Relaxed surfaces of Nb2O5 (P41212)

Miller indices refer to the conventional cell with roughly a = 3.9 Å, c = 25.5 Å. A slab's termination, or an adsorbate's site, needn't be the most stable one. Unless it was free, the lattice is the bulk crystal's, which may come from another functional.

A (001) slab with H2O added as an adsorbate (2 H, 32 Nb and 81 O atoms), relaxed in r2SCAN with the first 40 atoms held:
115
Lattice="7.8017 0 0 0 7.8017 0 0 0 38.8076" pbc="T T F"
O 2.837 3.018 6.222
O 6.739 3.018 6.224
O 2.837 6.919 6.223
O 6.737 6.918 6.223
O 0.895 1.082 6.295
O 4.796 1.082 6.296
O 0.895 4.983 6.296
O 4.796 4.982 6.296
Nb 2.978 0.91 6.624
Nb 6.879 0.909 6.624
Nb 2.979 4.811 6.623
Nb 6.879 4.811 6.625
O 2.936 0.93 8.507
O 6.84 0.927 8.508
O 2.939 4.829 8.507
O 6.839 4.831 8.509
Nb 2.919 0.734 10.4
Nb 6.818 0.733 10.402
O 2.901 2.846 10.432
O 6.801 2.846 10.431
Nb 2.92 4.634 10.399
Nb 6.822 4.634 10.402
O 2.9 6.746 10.431
O 6.803 6.746 10.433
O 0.962 0.922 10.879
O 4.862 0.922 10.876
O 0.963 4.822 10.878
O 4.863 4.824 10.879
O 2.916 0.98 12.558
O 6.815 0.98 12.559
O 2.916 4.881 12.559
O 6.817 4.881 12.558
Nb 0.955 1.168 13.037
Nb 4.855 1.168 13.042
O 0.97 2.958 13.028
O 4.872 2.959 13.027
Nb 0.957 5.069 13.042
Nb 4.857 5.069 13.038
O 0.969 6.86 13.028
O 4.871 6.86 13.027
O 0.99 0.977 14.932
O 4.888 0.978 14.934
O 0.99 4.877 14.934
O 4.891 4.876 14.932
Nb 1.182 0.944 16.825
Nb 5.083 0.944 16.828
O 2.973 0.957 16.839
O 6.874 0.954 16.837
Nb 1.182 4.84 16.828
Nb 5.083 4.84 16.825
O 2.973 4.855 16.838
O 6.874 4.858 16.838
O 0.994 2.901 17.31
O 4.9 2.902 17.31
O 0.997 6.803 17.309
O 4.896 6.802 17.308
O 0.933 0.949 18.985
O 4.835 0.948 18.984
O 0.933 4.847 18.984
O 4.834 4.847 18.984
Nb 0.75 2.905 19.477
O 2.859 2.881 19.453
Nb 4.65 2.905 19.475
O 6.76 2.882 19.463
Nb 0.745 6.807 19.461
O 2.856 6.784 19.452
Nb 4.646 6.805 19.46
O 6.757 6.783 19.452
O 0.946 2.95 21.368
O 4.833 2.948 21.366
O 0.939 6.845 21.355
O 4.84 6.845 21.354
Nb 0.98 7.038 23.244
Nb 4.886 7.038 23.243
O 0.994 1.027 23.261
O 4.924 1.027 23.258
Nb 1 3.137 23.266
Nb 4.872 3.136 23.265
O 1.021 4.929 23.269
O 4.897 4.928 23.266
O 2.943 2.937 23.743
O 6.845 2.958 23.743
O 6.841 6.84 23.725
O 2.94 6.868 23.728
O 0.994 2.891 25.431
O 4.882 2.89 25.423
O 0.983 6.795 25.405
O 4.885 6.794 25.404
O 2.924 4.819 25.841
O 2.924 0.921 25.905
O 6.826 0.908 25.852
Nb 6.851 2.696 25.873
O 6.827 4.813 25.858
Nb 2.945 6.609 25.87
Nb 6.845 6.599 25.878
Nb 2.954 2.714 25.958
O 2.972 2.934 27.833
O 6.823 2.893 27.77
O 2.938 6.766 27.772
O 6.828 6.794 27.775
Nb 6.793 2.873 29.643
Nb 2.887 6.791 29.644
Nb 6.793 6.779 29.651
Nb 2.869 2.858 29.76
O 1.05 3.048 29.981
O 4.989 3.035 30.005
O 1.059 6.95 29.966
O 4.968 6.958 29.984
O 3.01 1.055 30.076
O 6.929 1.083 30.077
O 3.022 5.023 30.139
O 6.917 4.987 30.078
O 3.157 3.148 32.03
H 3.239 4.115 31.976
H 4.064 2.823 32.116

A (001) slab with H2O added as an adsorbate (2 H, 32 Nb and 81 O atoms), relaxed in r2SCAN with the first 40 atoms held:
115
Lattice="7.8017 0 0 0 7.8017 0 0 0 38.8076" pbc="T T F"
O 2.837 3.018 6.222
O 6.739 3.018 6.224
O 2.837 6.919 6.223
O 6.737 6.918 6.223
O 0.895 1.082 6.295
O 4.796 1.082 6.296
O 0.895 4.983 6.296
O 4.796 4.982 6.296
Nb 2.978 0.91 6.624
Nb 6.879 0.909 6.624
Nb 2.979 4.811 6.623
Nb 6.879 4.811 6.625
O 2.936 0.93 8.507
O 6.84 0.927 8.508
O 2.939 4.829 8.507
O 6.839 4.831 8.509
Nb 2.919 0.734 10.4
Nb 6.818 0.733 10.402
O 2.901 2.846 10.432
O 6.801 2.846 10.431
Nb 2.92 4.634 10.399
Nb 6.822 4.634 10.402
O 2.9 6.746 10.431
O 6.803 6.746 10.433
O 0.962 0.922 10.879
O 4.862 0.922 10.876
O 0.963 4.822 10.878
O 4.863 4.824 10.879
O 2.916 0.98 12.558
O 6.815 0.98 12.559
O 2.916 4.881 12.559
O 6.817 4.881 12.558
Nb 0.955 1.168 13.037
Nb 4.855 1.168 13.042
O 0.97 2.958 13.028
O 4.872 2.959 13.027
Nb 0.957 5.069 13.042
Nb 4.857 5.069 13.038
O 0.969 6.86 13.028
O 4.871 6.86 13.027
O 0.988 0.979 14.932
O 4.888 0.98 14.934
O 0.987 4.874 14.933
O 4.89 4.874 14.932
Nb 1.181 0.95 16.825
Nb 5.081 0.95 16.828
O 2.971 0.955 16.839
O 6.872 0.95 16.839
Nb 1.18 4.833 16.827
Nb 5.081 4.834 16.825
O 2.971 4.854 16.838
O 6.872 4.858 16.839
O 0.992 2.9 17.31
O 4.897 2.901 17.31
O 0.994 6.801 17.308
O 4.89 6.801 17.308
O 0.931 0.95 18.985
O 4.831 0.95 18.984
O 0.931 4.844 18.983
O 4.83 4.845 18.984
Nb 0.735 6.806 19.438
Nb 4.637 6.805 19.441
O 6.749 6.782 19.443
Nb 0.751 2.906 19.495
O 2.858 2.878 19.464
Nb 4.652 2.906 19.493
O 6.759 2.879 19.465
O 2.848 6.782 19.452
O 0.928 6.843 21.34
O 4.841 6.846 21.341
O 0.936 2.957 21.382
O 4.836 2.954 21.379
Nb 0.961 7.042 23.215
Nb 4.889 7.041 23.216
O 0.965 1.028 23.256
O 4.937 1.028 23.256
Nb 1.016 3.14 23.292
Nb 4.846 3.137 23.291
O 1.023 4.934 23.277
O 4.878 4.932 23.278
O 2.938 2.926 23.728
O 6.83 6.825 23.712
O 2.931 6.89 23.705
O 6.842 2.967 23.776
O 0.968 6.798 25.378
O 4.884 6.802 25.39
O 0.999 2.899 25.462
O 4.877 2.895 25.451
O 2.932 4.836 25.818
Nb 2.935 6.628 25.796
O 6.826 0.9 25.859
Nb 6.851 2.69 25.862
O 6.824 4.816 25.881
Nb 6.839 6.599 25.854
O 2.927 0.927 25.963
Nb 2.956 2.735 26.089
O 2.845 6.733 27.731
O 6.819 2.873 27.78
O 6.822 6.791 27.774
O 2.979 2.972 27.904
Nb 6.763 2.815 29.634
Nb 6.744 6.749 29.629
Nb 2.829 6.908 29.551
O 2.9 0.959 29.834
O 4.916 6.942 29.936
O 6.996 0.997 30.042
Nb 2.801 2.864 29.998
O 4.981 2.907 29.99
O 1.001 3.119 30.007
O 6.784 4.939 30.046
O 1.064 6.715 29.98
O 3.288 4.963 30.127
H 4.251 4.942 30.252
O 3.018 2.786 31.894
H 3.853 2.558 32.309

A (001) slab with H2O added as an adsorbate (2 H, 32 Nb and 81 O atoms), relaxed in r2SCAN with the first 40 atoms held:
115
Lattice="7.8017 0 0 0 7.8017 0 0 0 38.8076" pbc="T T F"
O 2.837 3.018 6.222
O 6.739 3.018 6.224
O 2.837 6.919 6.223
O 6.737 6.918 6.223
O 0.895 1.082 6.295
O 4.796 1.082 6.296
O 0.895 4.983 6.296
O 4.796 4.982 6.296
Nb 2.978 0.91 6.624
Nb 6.879 0.909 6.624
Nb 2.979 4.811 6.623
Nb 6.879 4.811 6.625
O 2.936 0.93 8.507
O 6.84 0.927 8.508
O 2.939 4.829 8.507
O 6.839 4.831 8.509
Nb 2.919 0.734 10.4
Nb 6.818 0.733 10.402
O 2.901 2.846 10.432
O 6.801 2.846 10.431
Nb 2.92 4.634 10.399
Nb 6.822 4.634 10.402
O 2.9 6.746 10.431
O 6.803 6.746 10.433
O 0.962 0.922 10.879
O 4.862 0.922 10.876
O 0.963 4.822 10.878
O 4.863 4.824 10.879
O 2.916 0.98 12.558
O 6.815 0.98 12.559
O 2.916 4.881 12.559
O 6.817 4.881 12.558
Nb 0.955 1.168 13.037
Nb 4.855 1.168 13.042
O 0.97 2.958 13.028
O 4.872 2.959 13.027
Nb 0.957 5.069 13.042
Nb 4.857 5.069 13.038
O 0.969 6.86 13.028
O 4.871 6.86 13.027
O 0.989 0.979 14.932
O 4.888 0.98 14.934
O 0.988 4.875 14.933
O 4.89 4.874 14.932
Nb 1.181 0.952 16.825
O 2.972 0.958 16.84
Nb 5.081 0.951 16.829
O 6.872 0.953 16.839
Nb 1.18 4.835 16.827
Nb 5.081 4.835 16.825
O 2.971 4.857 16.839
O 6.872 4.861 16.839
O 0.994 2.903 17.31
O 4.898 2.903 17.309
O 0.996 6.804 17.308
O 4.892 6.804 17.308
O 0.932 0.953 18.986
O 4.833 0.952 18.985
O 0.932 4.846 18.984
O 4.832 4.846 18.984
Nb 0.738 6.807 19.44
Nb 4.639 6.805 19.441
O 6.752 6.784 19.443
Nb 0.754 2.907 19.496
O 2.86 2.882 19.463
Nb 4.654 2.907 19.494
O 6.762 2.883 19.465
O 2.851 6.785 19.453
O 0.931 6.842 21.341
O 4.844 6.842 21.341
O 0.939 2.955 21.383
O 4.836 2.952 21.38
Nb 0.961 7.039 23.216
Nb 4.888 7.038 23.216
O 0.964 1.025 23.259
O 4.932 1.025 23.256
Nb 1.015 3.138 23.293
Nb 4.845 3.135 23.293
O 1.019 4.931 23.278
O 4.88 4.929 23.279
O 2.936 2.926 23.729
O 6.83 6.824 23.711
O 2.931 6.883 23.705
O 6.84 2.963 23.775
O 4.875 2.89 25.448
O 0.967 6.794 25.378
O 4.882 6.798 25.39
O 0.996 2.896 25.464
O 2.93 4.832 25.824
Nb 2.931 6.626 25.798
O 6.829 0.895 25.86
Nb 6.85 2.685 25.863
O 6.823 4.812 25.878
Nb 6.834 6.594 25.852
O 2.926 0.921 25.954
Nb 2.956 2.731 26.089
O 2.843 6.736 27.733
O 6.802 2.868 27.78
O 6.814 6.784 27.773
O 2.984 2.956 27.903
Nb 6.761 2.801 29.633
Nb 6.743 6.74 29.628
Nb 2.831 6.892 29.556
O 2.895 0.946 29.843
O 7.012 0.978 30.029
Nb 2.798 2.846 30.005
O 4.985 2.878 30.015
O 1.001 3.102 30.01
O 6.781 4.922 30.032
O 1.073 6.687 29.994
O 4.922 6.937 29.951
O 3.307 4.942 30.084
H 4.27 4.912 30.203
O 3.002 2.807 31.903
H 3.859 2.67 32.314

A (001) slab (32 Nb and 80 O atoms), relaxed in r2SCAN with the first 40 atoms held:
112
Lattice="7.8017 0 0 0 7.8017 0 0 0 38.8076" pbc="T T F"
O 2.837 3.018 6.222
O 6.739 3.018 6.224
O 2.837 6.919 6.223
O 6.737 6.918 6.223
O 0.895 1.082 6.295
O 4.796 1.082 6.296
O 0.895 4.983 6.296
O 4.796 4.982 6.296
Nb 2.978 0.91 6.624
Nb 6.879 0.909 6.624
Nb 2.979 4.811 6.623
Nb 6.879 4.811 6.625
O 2.936 0.93 8.507
O 6.84 0.927 8.508
O 2.939 4.829 8.507
O 6.839 4.831 8.509
Nb 2.919 0.734 10.4
Nb 6.818 0.733 10.402
O 2.901 2.846 10.432
O 6.801 2.846 10.431
Nb 2.92 4.634 10.399
Nb 6.822 4.634 10.402
O 2.9 6.746 10.431
O 6.803 6.746 10.433
O 0.962 0.922 10.879
O 4.862 0.922 10.876
O 0.963 4.822 10.878
O 4.863 4.824 10.879
O 2.916 0.98 12.558
O 6.815 0.98 12.559
O 2.916 4.881 12.559
O 6.817 4.881 12.558
Nb 0.955 1.168 13.037
Nb 4.855 1.168 13.042
O 0.97 2.958 13.028
O 4.872 2.959 13.027
Nb 0.957 5.069 13.042
Nb 4.857 5.069 13.038
O 0.969 6.86 13.028
O 4.871 6.86 13.027
O 0.99 0.976 14.932
O 4.888 0.978 14.934
O 0.99 4.877 14.934
O 4.89 4.877 14.933
Nb 1.182 0.945 16.825
Nb 5.082 0.946 16.829
O 2.973 0.96 16.84
O 6.873 0.959 16.839
Nb 1.182 4.846 16.828
Nb 5.083 4.845 16.826
O 2.973 4.861 16.84
O 6.874 4.862 16.839
O 0.995 2.905 17.309
O 4.898 2.906 17.309
O 0.996 6.806 17.31
O 4.897 6.806 17.311
O 0.935 0.951 18.985
O 4.832 0.952 18.985
O 0.93 4.852 18.985
O 4.837 4.852 18.986
Nb 0.748 2.908 19.469
O 2.857 2.888 19.453
Nb 4.649 2.91 19.471
O 6.758 2.882 19.46
Nb 0.747 6.811 19.468
O 2.857 6.783 19.456
Nb 4.648 6.809 19.467
O 6.758 6.789 19.46
O 0.942 2.952 21.362
O 4.835 2.951 21.363
O 0.943 6.852 21.362
O 4.837 6.853 21.362
O 1.007 1.033 23.266
O 4.899 1.033 23.268
Nb 0.976 3.143 23.256
Nb 4.88 3.142 23.258
O 0.998 4.933 23.267
O 4.908 4.933 23.265
Nb 0.983 7.044 23.254
Nb 4.884 7.043 23.253
O 6.837 2.944 23.733
O 2.936 2.966 23.743
O 2.939 6.858 23.741
O 6.84 6.854 23.73
O 0.98 2.897 25.419
O 4.884 2.897 25.42
O 0.982 6.797 25.414
O 4.886 6.796 25.418
O 2.924 0.937 25.865
O 6.824 0.902 25.852
Nb 2.942 2.726 25.897
Nb 6.844 2.69 25.896
O 2.923 4.837 25.875
O 6.825 4.803 25.853
Nb 2.946 6.627 25.896
Nb 6.847 6.592 25.889
O 6.835 2.848 27.791
O 2.93 2.947 27.79
O 6.847 6.752 27.785
O 2.927 6.864 27.786
Nb 6.798 2.768 29.674
Nb 2.896 3.049 29.67
Nb 6.801 6.67 29.667
Nb 2.897 6.954 29.667
O 6.949 0.953 30.05
O 1.087 2.906 30.025
O 4.989 2.891 30.021
O 3.051 4.852 30.041
O 6.949 4.857 30.047
O 1.091 6.806 30.027
O 4.987 6.792 30.001
O 3.051 0.954 30.054

A (001) slab with NH3 added as an adsorbate (3 H, 1 N, 32 Nb and 80 O atoms), relaxed in r2SCAN with the first 40 atoms held:
116
Lattice="7.8017 0 0 0 7.8017 0 0 0 38.8076" pbc="T T F"
O 2.837 3.018 6.222
O 6.739 3.018 6.224
O 2.837 6.919 6.223
O 6.737 6.918 6.223
O 0.895 1.082 6.295
O 4.796 1.082 6.296
O 0.895 4.983 6.296
O 4.796 4.982 6.296
Nb 2.978 0.91 6.624
Nb 6.879 0.909 6.624
Nb 2.979 4.811 6.623
Nb 6.879 4.811 6.625
O 2.936 0.93 8.507
O 6.84 0.927 8.508
O 2.939 4.829 8.507
O 6.839 4.831 8.509
Nb 2.919 0.734 10.4
Nb 6.818 0.733 10.402
O 2.901 2.846 10.432
O 6.801 2.846 10.431
Nb 2.92 4.634 10.399
Nb 6.822 4.634 10.402
O 2.9 6.746 10.431
O 6.803 6.746 10.433
O 0.962 0.922 10.879
O 4.862 0.922 10.876
O 0.963 4.822 10.878
O 4.863 4.824 10.879
O 2.916 0.98 12.558
O 6.815 0.98 12.559
O 2.916 4.881 12.559
O 6.817 4.881 12.558
Nb 0.955 1.168 13.037
Nb 4.855 1.168 13.042
O 0.97 2.958 13.028
O 4.872 2.959 13.027
Nb 0.957 5.069 13.042
Nb 4.857 5.069 13.038
O 0.969 6.86 13.028
O 4.871 6.86 13.027
O 0.99 0.98 14.932
O 4.889 0.981 14.934
O 0.99 4.875 14.934
O 4.89 4.874 14.932
Nb 1.181 0.953 16.825
O 2.973 0.958 16.84
Nb 5.082 0.955 16.829
O 6.873 0.96 16.839
Nb 1.181 4.837 16.828
Nb 5.082 4.837 16.825
O 2.972 4.864 16.839
O 6.873 4.861 16.838
O 0.997 2.905 17.31
O 4.898 2.906 17.31
O 0.992 6.807 17.308
O 4.898 6.807 17.308
O 0.932 0.955 18.986
O 4.834 0.956 18.986
O 0.931 4.849 18.984
O 4.835 4.849 18.984
Nb 0.74 6.809 19.44
O 2.852 6.787 19.44
Nb 4.64 6.808 19.439
Nb 0.755 2.909 19.496
O 2.862 2.886 19.462
Nb 4.655 2.91 19.498
O 6.762 2.885 19.468
O 6.753 6.789 19.454
O 0.95 6.844 21.34
O 4.83 6.843 21.34
O 0.942 2.956 21.381
O 4.832 2.958 21.385
Nb 0.991 7.041 23.214
Nb 4.865 7.042 23.214
O 1.043 1.027 23.254
O 4.856 1.028 23.257
Nb 0.944 3.136 23.296
Nb 4.914 3.139 23.296
O 0.978 4.93 23.281
O 4.922 4.933 23.279
O 6.836 2.919 23.721
O 2.931 6.823 23.715
O 6.835 6.896 23.695
O 2.938 2.968 23.787
O 0.987 6.805 25.389
O 4.87 6.799 25.375
O 0.977 2.891 25.453
O 4.892 2.898 25.466
O 6.834 4.834 25.786
Nb 6.837 6.629 25.792
O 2.927 0.902 25.88
Nb 2.945 2.692 25.873
O 2.922 4.817 25.894
Nb 2.939 6.599 25.851
O 6.827 0.92 25.972
Nb 6.852 2.737 26.091
O 6.747 6.692 27.721
O 2.91 2.878 27.806
O 2.939 6.788 27.778
O 6.871 2.994 27.889
Nb 6.755 6.899 29.54
Nb 2.871 6.745 29.628
O 6.845 0.948 29.744
Nb 2.877 2.813 29.656
O 3.128 0.984 30.039
Nb 6.735 2.848 30.028
O 2.921 4.917 30.037
O 4.998 6.707 30.008
O 1.05 6.927 29.954
O 1.103 2.873 30.087
O 4.938 3.076 30.109
O 7.229 4.946 30.075
H 0.389 4.933 30.208
N 6.915 2.747 32.003
H 7.79 2.626 32.494
H 6.146 2.861 32.648

A (001) slab with NH3 added as an adsorbate (3 H, 1 N, 32 Nb and 80 O atoms), relaxed in r2SCAN with the first 40 atoms held:
116
Lattice="7.8017 0 0 0 7.8017 0 0 0 38.8076" pbc="T T F"
O 2.837 3.018 6.222
O 6.739 3.018 6.224
O 2.837 6.919 6.223
O 6.737 6.918 6.223
O 0.895 1.082 6.295
O 4.796 1.082 6.296
O 0.895 4.983 6.296
O 4.796 4.982 6.296
Nb 2.978 0.91 6.624
Nb 6.879 0.909 6.624
Nb 2.979 4.811 6.623
Nb 6.879 4.811 6.625
O 2.936 0.93 8.507
O 6.84 0.927 8.508
O 2.939 4.829 8.507
O 6.839 4.831 8.509
Nb 2.919 0.734 10.4
Nb 6.818 0.733 10.402
O 2.901 2.846 10.432
O 6.801 2.846 10.431
Nb 2.92 4.634 10.399
Nb 6.822 4.634 10.402
O 2.9 6.746 10.431
O 6.803 6.746 10.433
O 0.962 0.922 10.879
O 4.862 0.922 10.876
O 0.963 4.822 10.878
O 4.863 4.824 10.879
O 2.916 0.98 12.558
O 6.815 0.98 12.559
O 2.916 4.881 12.559
O 6.817 4.881 12.558
Nb 0.955 1.168 13.037
Nb 4.855 1.168 13.042
O 0.97 2.958 13.028
O 4.872 2.959 13.027
Nb 0.957 5.069 13.042
Nb 4.857 5.069 13.038
O 0.969 6.86 13.028
O 4.871 6.86 13.027
O 0.989 0.977 14.932
O 4.888 0.979 14.934
O 0.988 4.876 14.933
O 4.89 4.876 14.932
Nb 1.181 0.945 16.824
Nb 5.082 0.946 16.828
O 2.972 0.954 16.839
O 6.873 0.958 16.839
Nb 1.181 4.84 16.827
Nb 5.082 4.84 16.825
O 2.972 4.859 16.838
O 6.873 4.856 16.839
O 0.998 2.902 17.309
O 4.895 2.903 17.31
O 0.993 6.803 17.308
O 4.897 6.803 17.309
O 0.933 0.95 18.984
O 4.833 0.95 18.985
O 0.932 4.848 18.984
O 4.833 4.848 18.984
Nb 0.749 2.905 19.476
O 2.859 2.883 19.462
Nb 4.651 2.906 19.478
O 6.759 2.883 19.455
Nb 0.744 6.806 19.458
O 2.854 6.784 19.451
Nb 4.644 6.806 19.458
O 6.755 6.784 19.454
O 0.934 2.948 21.367
O 4.844 2.95 21.368
O 0.939 6.845 21.353
O 4.835 6.845 21.354
Nb 0.979 7.038 23.24
Nb 4.872 7.038 23.241
O 1.012 1.026 23.262
O 4.889 1.027 23.263
Nb 0.966 3.136 23.267
Nb 4.899 3.137 23.268
O 0.996 4.928 23.268
O 4.907 4.929 23.271
O 6.839 2.943 23.738
O 2.939 2.953 23.749
O 2.932 6.842 23.727
O 6.833 6.861 23.724
O 0.98 2.891 25.427
O 4.89 2.891 25.431
O 0.979 6.792 25.403
O 4.875 6.793 25.404
O 6.82 4.821 25.848
O 2.923 0.905 25.863
O 6.824 0.92 25.884
Nb 2.948 2.694 25.873
O 2.923 4.811 25.864
Nb 2.935 6.597 25.876
Nb 6.836 6.611 25.862
Nb 6.851 2.713 25.965
O 2.939 2.892 27.777
O 6.858 2.914 27.833
O 2.908 6.788 27.78
O 6.817 6.793 27.763
Nb 2.886 2.864 29.646
Nb 6.771 6.782 29.633
Nb 2.875 6.77 29.654
Nb 6.769 2.855 29.781
O 1.08 3.029 29.995
O 4.94 3.029 30.033
O 1.053 6.941 30.007
O 4.945 6.938 29.988
O 6.899 1.041 30.093
O 3.012 1.069 30.083
O 3.005 4.976 30.09
O 6.91 5.007 30.074
N 7.055 3.1 32.078
H 7.604 3.945 32.177
H 7.572 2.314 32.452
H 6.182 3.205 32.578
